Relaxed structures from a DFT study of interstitial O near the interface of orthorhombic HfO2(100) on amorphous SiO2

They can include metastable forms and reference structures, such as a clean host or a free molecule. Learned potentials proposed many of the starting structures, and made any amorphous part.

A periodic cell (Hf50O175Si37), relaxed in r2SCAN:
262
Lattice="11.2608 0 0 0.0512 11.2991 0 0 0 25.829" pbc="T T T"
O 11.131 10.263 0.038
O 2.868 6.056 0.129
O 6.688 1.101 0.15
O 4.904 7.694 0.203
O 9.258 1.91 0.267
O 0.329 6.786 0.318
O 7.217 8.881 0.293
O 4.841 4.17 0.434
O 2.421 10.954 0.385
Hf 2.396 1.863 0.949
Hf 9.067 4.137 0.934
Hf 1.082 4.979 0.94
Hf 3.521 9.343 1.112
Hf 11.246 8.602 1.174
Hf 4.601 5.921 1.266
Hf 6.798 10.725 1.278
Hf 10.413 0.638 1.433
Hf 5.862 2.814 1.358
Hf 8.19 7.4 1.394
O 4.215 1.605 1.794
O 10.861 3.697 1.821
O 8.748 10.726 1.757
O 6.543 6.201 1.86
O 1.838 8.435 1.903
O 7.671 3.333 2.41
O 2.011 3.409 2.431
O 5.321 10.062 2.421
O 0.942 1.103 2.45
O 9.894 7.914 2.541
O 3.215 5.575 2.643
O 8.855 5.602 2.557
O 4.146 7.89 2.641
O 6.456 1.034 2.729
O 10.991 10.207 2.667
O 0.719 6.108 2.94
O 7.484 8.624 3.005
O 3.013 10.676 3.008
O 9.759 1.638 3.113
O 5.294 3.981 3.053
Hf 4.593 0.522 3.609
Hf 0.261 2.853 3.602
Hf 7.03 5.103 3.63
Hf 2.413 7.302 3.609
Hf 9.238 9.667 3.706
Hf 7.916 1.822 4.013
Hf 3.417 4.065 4.004
Hf 10.264 6.286 4.002
Hf 5.632 8.56 3.961
Hf 1.254 10.845 3.972
O 3.468 1.965 4.455
O 10.287 4.223 4.505
O 5.792 6.493 4.471
O 1.242 8.752 4.497
O 8.057 11.059 4.519
O 0.499 1.293 5.013
O 7.264 3.565 5.048
O 9.527 8.079 5.039
O 5.037 10.319 5.018
O 2.734 5.806 5.104
O 1.661 3.541 5.206
O 8.428 5.811 5.189
O 3.919 8.05 5.237
O 10.669 10.343 5.242
O 6.139 1.298 5.301
O 4.639 4.242 5.725
O 0.166 6.504 5.719
O 6.911 8.788 5.686
O 2.449 11.043 5.713
O 9.114 2.019 5.758
Hf 0.071 8.599 6.249
Hf 2.29 1.799 6.262
Hf 9.063 4.075 6.275
Hf 4.551 6.321 6.262
Hf 6.819 10.856 6.266
Hf 10.317 0.629 6.595
Hf 5.828 2.869 6.649
Hf 1.354 5.11 6.643
Hf 8.081 7.396 6.577
Hf 3.633 9.638 6.598
O 6.394 6.189 7.1
O 1.911 8.505 7.12
O 4.107 1.72 7.175
O 10.892 3.944 7.153
O 8.635 10.774 7.151
O 0.829 1.123 7.578
O 9.862 7.918 7.619
O 5.393 10.193 7.635
O 7.608 3.416 7.699
O 3.144 5.63 7.676
O 8.744 5.654 7.81
O 4.266 7.932 7.835
O 10.996 10.162 7.791
O 6.5 1.143 7.94
O 1.985 3.365 7.904
O 0.764 6.221 8.34
O 7.496 8.509 8.329
O 9.737 1.718 8.42
O 5.235 3.921 8.421
O 3.067 10.761 8.366
Hf 4.726 0.626 8.932
Hf 0.183 2.864 8.924
Hf 6.921 5.183 8.89
Hf 2.503 7.387 8.856
Hf 9.187 9.69 8.851
Hf 1.215 10.774 9.122
Hf 10.166 6.383 9.158
Hf 7.899 1.904 9.326
Hf 3.41 4.01 9.332
Hf 5.678 8.655 9.275
O 1.206 8.714 9.627
O 5.668 6.554 9.671
O 10.258 4.308 9.8
O 8.217 11.192 9.927
O 3.51 1.931 9.965
O 0.622 1.205 10.088
O 2.72 5.802 10.238
O 9.558 8.122 10.204
O 5.139 10.417 10.223
O 10.658 10.329 10.321
O 7.268 3.683 10.385
O 8.374 5.935 10.375
O 3.866 8.153 10.516
O 6.151 1.432 10.597
O 1.586 3.52 10.588
O 4.625 4.263 11.044
O 11.256 6.519 10.992
O 6.965 8.89 10.952
O 9.105 2.177 11.139
O 2.236 10.783 11.099
Hf 4.445 6.362 11.423
Hf 0.129 8.618 11.393
Hf 2.167 1.527 11.482
Hf 9.006 4.241 11.471
Hf 6.71 10.899 11.636
Hf 9.959 0.393 11.651
Hf 1.237 5.249 11.83
Hf 8.207 7.51 11.821
Hf 5.89 3.008 12.084
O 6.362 6.308 12.137
O 1.81 8.167 12.272
Hf 3.323 9.445 12.29
O 10.823 3.964 12.476
O 0.287 1.456 12.597
O 8.448 11.009 12.552
O 3.015 5.77 12.817
O 9.889 8.118 12.841
O 3.463 0.952 12.918
O 10.99 10.256 12.888
O 8.762 5.755 12.974
O 5.169 10.3 13.032
O 6.073 1.218 13.111
O 1.924 3.249 13.204
O 7.458 3.748 13.194
O 4.604 7.689 13.151
Si 0.306 2.86 13.374
O 7.283 8.208 13.531
O 4.556 3.379 13.572
Si 6.087 7.171 13.554
Si 4.773 0.446 13.743
O 0.806 5.804 13.763
Si 10.34 9.219 13.966
Si 7.797 5.092 14.126
O 2.716 9.804 14.175
Si 2.286 6.078 14.311
Si 3.172 3.465 14.352
O 6.463 5.948 14.597
O 0.325 8.664 14.815
O 11.084 2.709 14.855
O 9.186 9.549 15.042
O 2.896 4.833 15.157
O 2.549 7.387 15.2
Si 1.891 8.875 15.192
O 4.69 0.543 15.373
O 2.846 2.294 15.425
O 8.659 4.895 15.477
O 0.456 0.273 15.922
Si 11.136 1.758 16.158
Si 4.045 1.707 16.333
O 9.466 7.28 16.424
O 9.585 1.541 16.538
O 5.102 2.937 16.51
Si 9.164 8.882 16.527
Si 9.371 5.69 16.712
O 1.778 9.482 16.719
O 10.772 4.947 17.045
Si 0.531 10.444 17.118
O 7.689 9.092 17.221
O 0.651 2.621 17.286
O 10.376 9.641 17.328
O 7.523 2.803 17.411
O 3.544 1.337 17.842
Si 6.051 3.305 17.761
Si 8.802 1.97 17.875
Si 11.095 3.754 18.111
O 6.063 4.873 18.128
O 8.599 5.459 18.104
O 0.678 0.048 18.461
O 8.34 0.599 18.589
O 9.793 2.956 18.713
Si 7.064 8.778 18.704
Si 7.243 5.66 18.919
O 6.928 7.212 18.905
O 5.529 2.495 19.053
O 5.577 9.264 19.193
Si 4.119 1.764 19.322
O 0.709 4.327 19.319
O 1.403 6.897 19.648
O 8.179 9.432 19.688
O 0.688 9.35 19.95
Si 8.634 10.961 19.872
Si 0.399 10.917 19.985
O 4.407 0.429 20.148
Si 1.2 5.446 20.343
O 3.27 2.693 20.368
O 7.445 5.158 20.439
O 3.18 8.788 20.406
O 10.126 11.123 20.388
Si 1.661 8.235 20.529
Si 4.786 8.921 20.591
O 2.642 5.111 20.957
O 7.566 0.144 21.066
O 1.18 0.451 21.072
O 7.95 1.587 21.061
O 5.106 4.376 21.169
O 5.283 7.545 21.291
Si 3.595 3.917 21.416
O 0.178 5.578 21.599
Si 4.672 0.238 21.738
Si 6.555 4.773 21.731
O 5.172 9.997 21.751
O 1.115 7.971 22.043
O 5.674 1.325 22.403
Si 7.16 1.941 22.447
O 3.308 0.4 22.541
O 7.215 3.532 22.507
Si 1.734 0.675 22.564
Si 0.454 6.664 22.777
O 6.438 5.919 22.856
Si 5.434 7.179 22.863
O 3.433 3.691 23.022
O 1.438 2.166 23.127
O 10.356 6.805 23.64
O 4.023 6.863 23.567
O 1.169 10.92 23.642
O 7.998 1.433 23.738
O 6.154 8.349 23.736
O 1.594 6.244 23.828
Si 2.55 2.879 24.118
Si 2.782 7.025 24.63
O 3.346 1.78 24.974
Si 7.878 1.939 25.249
Si 10.138 6.458 25.229
O 2.577 8.536 25.17
Si 5.844 8.747 25.248
Si 1.116 11.099 25.232
O 1.88 3.607 25.466
O 10.63 4.805 25.483
O 7.397 3.441 25.616
O 5.169 10.162 25.652
O 0.575 1.274 25.754
O 8.591 5.909 25.782
O 9.632 8.003 25.823

A periodic cell (Hf50O175Si37, charge +1, net moment 1 μB), relaxed in r2SCAN:
262
Lattice="11.2608 0 0 0.0512 11.2991 0 0 0 25.829" pbc="T T T"
O 2.839 6.001 0.03
O 11.131 10.229 0.029
O 6.705 1.099 0.134
O 4.693 7.789 0.214
O 9.267 1.907 0.276
O 0.352 6.756 0.267
O 7.142 8.826 0.297
O 2.433 10.833 0.318
O 4.857 4.211 0.425
Hf 9.065 4.119 0.933
Hf 2.404 1.851 0.973
Hf 1.066 4.955 0.974
Hf 4.577 5.97 1.233
Hf 11.267 8.563 1.159
Hf 5.865 2.828 1.333
Hf 6.826 10.732 1.259
Hf 10.427 0.619 1.431
Hf 8.195 7.388 1.368
Hf 3.63 9.516 1.355
O 1.934 8.422 1.747
O 8.763 10.702 1.725
O 4.232 1.596 1.802
O 10.857 3.695 1.846
O 6.511 6.23 1.827
O 7.665 3.34 2.396
O 0.96 1.088 2.462
O 2.008 3.401 2.45
O 9.897 7.912 2.518
O 5.367 10.097 2.467
O 3.185 5.585 2.578
O 8.834 5.61 2.551
O 6.486 1.048 2.711
O 4.17 7.915 2.713
O 11.011 10.191 2.657
O 0.71 6.149 2.908
O 5.29 3.983 3.044
O 7.501 8.613 3.006
O 3.045 10.695 3.021
O 9.77 1.623 3.108
Hf 0.26 2.855 3.624
Hf 7.021 5.112 3.623
Hf 2.412 7.303 3.607
Hf 4.665 0.582 3.668
Hf 9.244 9.666 3.699
Hf 7.935 1.834 4.011
Hf 3.422 4.08 3.993
Hf 10.251 6.298 4.001
Hf 5.675 8.56 4.013
Hf 1.243 10.865 3.995
O 3.478 1.988 4.457
O 10.295 4.237 4.502
O 5.808 6.502 4.479
O 1.258 8.763 4.452
O 8.061 11.065 4.51
O 0.497 1.305 5.025
O 7.269 3.58 5.037
O 9.536 8.09 5.03
O 5.043 10.336 5.034
O 2.744 5.822 5.066
O 1.668 3.555 5.21
O 8.435 5.823 5.189
O 10.69 10.353 5.236
O 6.131 1.316 5.278
O 3.939 8.061 5.273
O 4.638 4.259 5.717
O 0.182 6.524 5.696
O 6.93 8.808 5.705
O 2.453 11.058 5.709
O 9.116 2.031 5.754
Hf 2.292 1.817 6.279
Hf 9.06 4.09 6.283
Hf 4.552 6.332 6.282
Hf 0.075 8.61 6.253
Hf 6.825 10.879 6.282
Hf 10.318 0.643 6.612
Hf 1.348 5.126 6.646
Hf 8.091 7.404 6.594
Hf 3.637 9.653 6.616
Hf 5.823 2.894 6.657
O 6.397 6.212 7.103
O 1.906 8.525 7.115
O 8.642 10.787 7.148
O 4.11 1.737 7.173
O 10.893 3.962 7.151
O 0.832 1.139 7.586
O 9.873 7.936 7.616
O 5.402 10.207 7.645
O 7.603 3.438 7.696
O 3.132 5.652 7.663
O 8.749 5.671 7.814
O 10.997 10.181 7.796
O 6.5 1.163 7.926
O 1.981 3.384 7.914
O 4.257 7.952 7.856
O 0.757 6.241 8.336
O 7.502 8.517 8.337
O 9.735 1.743 8.412
O 5.227 3.944 8.415
O 3.066 10.782 8.37
Hf 4.725 0.646 8.945
Hf 0.182 2.881 8.937
Hf 6.92 5.207 8.902
Hf 2.494 7.405 8.871
Hf 9.186 9.708 8.864
Hf 1.216 10.791 9.14
Hf 10.167 6.407 9.174
Hf 7.896 1.924 9.331
Hf 3.407 4.023 9.35
Hf 5.678 8.671 9.287
O 1.199 8.733 9.642
O 5.663 6.57 9.675
O 10.272 4.336 9.809
O 8.21 11.213 9.915
O 3.502 1.949 9.969
O 0.611 1.226 10.099
O 2.71 5.817 10.238
O 9.557 8.146 10.215
O 5.128 10.436 10.231
O 10.655 10.349 10.329
O 7.264 3.705 10.383
O 8.37 5.96 10.372
O 3.862 8.169 10.524
O 6.145 1.454 10.591
O 1.589 3.532 10.615
O 4.622 4.285 11.044
O 11.245 6.544 11.013
O 6.961 8.919 10.955
O 9.106 2.203 11.124
O 2.237 10.813 11.108
Hf 4.434 6.382 11.434
Hf 0.117 8.645 11.425
Hf 2.157 1.553 11.505
Hf 9.002 4.265 11.471
Hf 6.703 10.926 11.643
Hf 9.964 0.423 11.654
Hf 8.203 7.542 11.834
Hf 1.215 5.26 11.851
Hf 5.882 3.036 12.097
O 6.354 6.34 12.141
O 1.805 8.199 12.284
Hf 3.326 9.469 12.293
O 10.804 3.978 12.506
O 8.443 11.045 12.544
O 0.283 1.484 12.61
O 2.995 5.791 12.819
O 3.463 0.999 12.934
O 9.858 8.185 12.874
O 10.979 10.303 12.898
O 8.76 5.79 12.953
O 5.165 10.335 13.038
O 6.07 1.25 13.111
O 7.46 3.778 13.185
O 4.595 7.71 13.161
O 1.889 3.27 13.273
Si 0.272 2.871 13.421
O 7.271 8.243 13.541
O 4.541 3.423 13.575
Si 6.081 7.197 13.564
Si 4.773 0.481 13.754
O 0.789 5.835 13.774
Si 10.308 9.297 13.998
Si 7.805 5.123 14.112
O 2.712 9.851 14.163
Si 2.271 6.116 14.315
Si 3.168 3.505 14.381
O 6.474 5.971 14.598
O 0.31 8.736 14.819
O 10.961 2.673 14.874
O 9.184 9.709 15.092
O 2.89 4.883 15.172
O 2.533 7.434 15.183
Si 1.882 8.923 15.178
O 4.717 0.59 15.383
O 8.714 4.93 15.43
O 2.885 2.353 15.484
O 0.408 0.333 16.027
Si 11.018 1.789 16.226
O 9.453 7.409 16.222
Si 4.111 1.764 16.355
O 5.192 2.982 16.502
Si 9.411 5.84 16.59
Si 9.166 8.975 16.56
O 9.492 1.548 16.675
O 1.804 9.524 16.703
O 10.881 5.219 16.918
Si 0.563 10.454 17.166
O 0.536 2.711 17.301
O 7.762 9.129 17.404
O 10.412 9.647 17.379
O 7.592 3.001 17.548
Si 6.073 3.468 17.766
O 3.624 1.396 17.869
Si 8.648 1.896 17.994
Si 0.033 4.073 17.988
O 6.083 5.06 18.039
O 8.604 5.739 17.96
O 7.963 0.58 18.617
O 0.851 11.238 18.555
O 9.902 3.79 18.849
Si 7.3 5.772 18.867
Si 7.041 8.866 18.862
O 1.166 4.582 18.993
O 5.522 2.696 19.07
O 9.677 2.393 19.208
O 7.049 7.307 19.178
O 5.466 9.213 19.203
Si 4.179 1.847 19.346
O 1.574 7.076 19.686
O 7.883 9.676 19.987
Si 0.31 10.95 20.048
Si 8.434 11.185 20.027
O 4.579 0.532 20.165
Si 1.385 5.566 20.229
O 10.01 11.185 20.201
O 7.506 5.035 20.285
O 0.571 9.399 20.337
O 3.271 2.713 20.399
O 3.155 8.984 20.594
Si 1.687 8.328 20.704
Si 4.775 8.944 20.663
O 2.725 5.17 21.016
O 0.999 0.592 21.119
O 7.791 0.763 21.226
O 5.151 4.344 21.212
O 5.215 7.533 21.332
O 0.187 5.578 21.351
Si 3.631 3.923 21.452
Si 6.678 4.629 21.602
Si 4.678 0.261 21.762
O 5.245 10.036 21.78
O 7.364 3.288 22.171
O 1.261 7.805 22.2
O 3.246 0.4 22.443
Si 7.218 1.702 22.374
O 5.66 1.288 22.536
Si 1.681 0.711 22.558
O 6.619 5.823 22.715
Si 0.462 6.452 22.694
Si 5.51 6.999 22.825
O 3.464 3.641 23.05
O 1.42 2.177 23.193
O 4.131 6.48 23.511
O 1.586 5.759 23.645
O 10.4 6.656 23.596
O 1.164 10.913 23.63
O 8.064 1.405 23.734
O 6.066 8.195 23.788
Si 2.568 2.854 24.15
Si 2.765 6.605 24.36
O 2.339 8.186 24.667
O 3.352 1.737 24.999
Si 7.9 1.932 25.226
Si 10.156 6.412 25.204
Si 1.111 11.069 25.219
Si 5.752 8.728 25.26
O 1.915 3.568 25.528
O 10.638 4.762 25.503
O 7.406 3.433 25.588
O 5.158 10.184 25.682
O 0.599 1.237 25.777
O 8.602 5.885 25.769
O 9.652 7.971 25.784

A periodic cell (Hf50O175Si37, charge +1, net moment 1 μB), relaxed in r2SCAN:
262
Lattice="11.2608 0 0 0.0512 11.2991 0 0 0 25.829" pbc="T T T"
O 9.634 7.987 0.018
O 6.717 1.083 0.131
O 2.857 6.023 0.143
O 11.167 10.227 0.056
O 4.932 7.656 0.217
O 9.276 1.922 0.33
O 0.331 6.771 0.318
O 7.23 8.853 0.273
O 4.842 4.139 0.435
O 2.459 10.937 0.425
Hf 2.408 1.854 0.946
Hf 1.078 4.96 0.93
Hf 9.07 4.128 0.957
Hf 3.549 9.3 1.089
Hf 11.247 8.573 1.197
Hf 4.606 5.886 1.266
Hf 6.803 10.699 1.25
Hf 10.43 0.613 1.441
Hf 5.878 2.792 1.354
Hf 8.185 7.388 1.406
O 4.224 1.593 1.797
O 10.864 3.702 1.849
O 8.754 10.703 1.758
O 6.542 6.18 1.875
O 1.852 8.427 1.899
O 7.672 3.324 2.426
O 2.021 3.401 2.434
O 5.325 10.062 2.411
O 0.948 1.095 2.463
O 8.853 5.592 2.58
O 4.156 7.887 2.649
O 9.884 7.905 2.561
O 6.472 1.019 2.721
O 3.227 5.574 2.658
O 10.997 10.192 2.686
O 0.721 6.119 2.95
O 7.476 8.619 3.015
O 9.769 1.618 3.13
O 5.295 3.969 3.054
O 3.024 10.67 3.055
Hf 4.6 0.517 3.604
Hf 0.265 2.843 3.606
Hf 7.024 5.096 3.637
Hf 2.415 7.301 3.604
Hf 9.233 9.665 3.707
Hf 7.92 1.814 4.012
Hf 3.42 4.058 4.003
Hf 10.265 6.282 4.007
Hf 5.628 8.562 3.964
Hf 1.262 10.839 3.981
O 3.476 1.955 4.474
O 10.296 4.219 4.523
O 5.793 6.496 4.484
O 1.242 8.745 4.511
O 8.054 11.053 4.537
O 0.504 1.289 5.032
O 5.039 10.321 5.042
O 7.268 3.559 5.059
O 2.733 5.804 5.108
O 9.523 8.079 5.052
O 1.665 3.536 5.215
O 8.426 5.809 5.203
O 6.139 1.298 5.307
O 3.914 8.053 5.251
O 10.662 10.343 5.257
O 4.643 4.242 5.731
O 0.16 6.507 5.735
O 6.905 8.791 5.709
O 2.44 11.037 5.744
O 9.115 2.018 5.77
Hf 0.065 8.601 6.249
Hf 2.296 1.794 6.265
Hf 9.067 4.075 6.273
Hf 4.552 6.32 6.257
Hf 6.817 10.859 6.268
Hf 10.322 0.632 6.595
Hf 5.833 2.871 6.648
Hf 1.353 5.108 6.633
Hf 8.084 7.395 6.575
Hf 3.637 9.639 6.61
O 6.395 6.197 7.109
O 1.9 8.523 7.144
O 4.107 1.726 7.209
O 10.89 3.947 7.169
O 8.631 10.786 7.167
O 0.828 1.13 7.599
O 9.855 7.93 7.636
O 7.609 3.425 7.709
O 3.138 5.635 7.672
O 5.404 10.199 7.694
O 8.756 5.66 7.823
O 4.26 7.938 7.849
O 10.992 10.165 7.809
O 6.493 1.151 7.948
O 1.983 3.371 7.913
O 0.76 6.236 8.342
O 9.735 1.73 8.437
O 5.242 3.943 8.423
O 7.495 8.508 8.351
O 3.07 10.771 8.376
Hf 2.482 7.387 8.842
Hf 9.176 9.702 8.847
Hf 4.718 0.632 8.948
Hf 0.18 2.878 8.926
Hf 6.926 5.199 8.882
Hf 1.214 10.806 9.116
Hf 10.172 6.406 9.167
Hf 7.893 1.917 9.316
Hf 3.418 4.02 9.314
Hf 5.678 8.665 9.276
O 5.676 6.586 9.675
O 1.23 8.736 9.692
O 10.307 4.352 9.843
O 8.192 11.195 9.937
O 3.516 1.947 9.976
O 0.602 1.225 10.113
O 2.724 5.8 10.223
O 9.57 8.145 10.227
O 10.649 10.353 10.334
O 7.27 3.697 10.386
O 8.385 5.951 10.373
O 5.019 10.411 10.351
O 3.84 8.154 10.512
O 6.148 1.435 10.591
O 1.599 3.512 10.595
O 4.634 4.278 11.042
O 0.071 6.601 11.012
O 6.947 8.925 10.958
O 2.244 10.842 11.047
O 9.095 2.191 11.142
Hf 4.451 6.359 11.418
Hf 0.088 8.69 11.407
Hf 2.165 1.562 11.487
Hf 9 4.257 11.479
Hf 6.756 10.935 11.647
Hf 9.978 0.436 11.662
Hf 1.215 5.22 11.801
Hf 8.189 7.523 11.814
Hf 5.904 3.036 12.074
O 6.369 6.302 12.135
Hf 3.536 9.595 12.064
O 1.904 8.355 12.331
O 10.815 3.957 12.482
O 0.287 1.459 12.626
O 8.474 11.035 12.574
O 2.985 5.788 12.771
O 9.842 8.168 12.839
O 3.493 0.889 12.894
O 10.98 10.269 12.909
O 8.771 5.779 12.959
O 6.116 1.251 13.096
O 4.62 7.709 13.107
O 5.226 10.323 13.111
O 1.908 3.233 13.227
O 7.465 3.776 13.201
Si 0.284 2.863 13.407
Si 6.086 7.178 13.549
O 7.281 8.216 13.529
O 4.528 3.342 13.551
O 0.793 5.81 13.732
Si 4.825 0.504 13.76
O 2.574 9.752 13.91
Si 10.278 9.251 13.988
Si 7.814 5.125 14.128
Si 2.276 6.062 14.271
Si 3.162 3.45 14.364
O 6.463 5.959 14.595
O 0.275 8.613 14.771
O 11.007 2.726 14.87
Si 1.849 8.833 15.049
O 2.896 4.839 15.129
O 2.567 7.39 15.114
O 9.177 9.624 15.105
O 4.758 0.662 15.382
O 2.831 2.291 15.45
O 8.707 4.98 15.458
O 0.413 0.323 15.905
Si 11.041 1.776 16.182
Si 4.081 1.805 16.361
O 9.486 7.377 16.403
O 4.991 3.158 16.504
O 1.884 9.539 16.507
O 9.491 1.549 16.572
Si 9.219 8.967 16.61
Si 9.403 5.791 16.694
O 10.815 5.065 17.022
Si 0.665 10.464 17.051
O 7.435 3.045 17.221
O 0.548 2.639 17.311
O 10.507 9.681 17.322
O 7.812 9.188 17.443
Si 6.001 3.587 17.699
Si 8.66 2.188 17.797
O 3.688 1.363 17.873
Si 11.042 3.845 18.084
O 6.074 5.161 18.097
O 8.604 5.602 18.067
O 1.12 11.233 18.386
O 8.037 0.948 18.63
O 9.637 3.199 18.598
Si 7.01 8.903 18.86
O 5.548 2.765 19.013
Si 7.308 5.809 18.969
O 5.389 9.023 19.111
Si 4.253 1.856 19.338
O 0.652 4.318 19.33
O 7.274 7.381 19.27
O 1.233 6.9 19.648
O 10.542 1.014 19.844
Si 8.291 0.091 19.949
O 0.539 9.395 19.927
O 7.627 9.963 19.929
Si 0.473 11.023 19.863
O 9.935 10.951 20.087
O 4.753 0.577 20.165
Si 1.143 5.443 20.348
O 3.272 2.667 20.361
O 7.442 5.059 20.387
O 3.04 8.711 20.394
Si 1.483 8.259 20.506
Si 4.643 8.764 20.559
O 2.621 5.117 20.886
O 1.278 0.223 21.125
O 8.044 0.987 21.227
O 5.065 4.351 21.187
O 5.167 7.417 21.302
Si 3.545 3.918 21.398
O 0.169 5.526 21.644
Si 4.753 0.165 21.738
Si 6.563 4.634 21.674
O 5.064 9.886 21.655
O 0.966 7.987 22.029
O 7.211 3.292 22.278
Si 7.292 1.704 22.433
O 3.395 0.472 22.497
Si 1.803 0.594 22.579
O 5.856 0.999 22.569
O 6.481 5.788 22.81
Si 0.41 6.657 22.786
Si 5.444 7.036 22.855
O 3.34 3.694 22.998
O 1.419 2.075 23.126
O 4.068 6.713 23.625
O 10.318 6.772 23.658
O 6.157 8.237 23.714
O 1.302 10.838 23.688
O 8.168 1.446 23.773
O 1.586 6.276 23.814
Si 2.506 2.845 24.1
Si 2.801 6.979 24.631
O 3.336 1.775 24.968
Si 10.126 6.442 25.245
O 2.644 8.501 25.161
Si 5.862 8.691 25.218
Si 7.923 1.935 25.266
Si 1.163 11.059 25.259
O 1.844 3.581 25.453
O 10.62 4.789 25.5
O 7.412 3.429 25.623
O 5.192 10.115 25.617
O 0.593 1.232 25.763
O 8.583 5.897 25.806
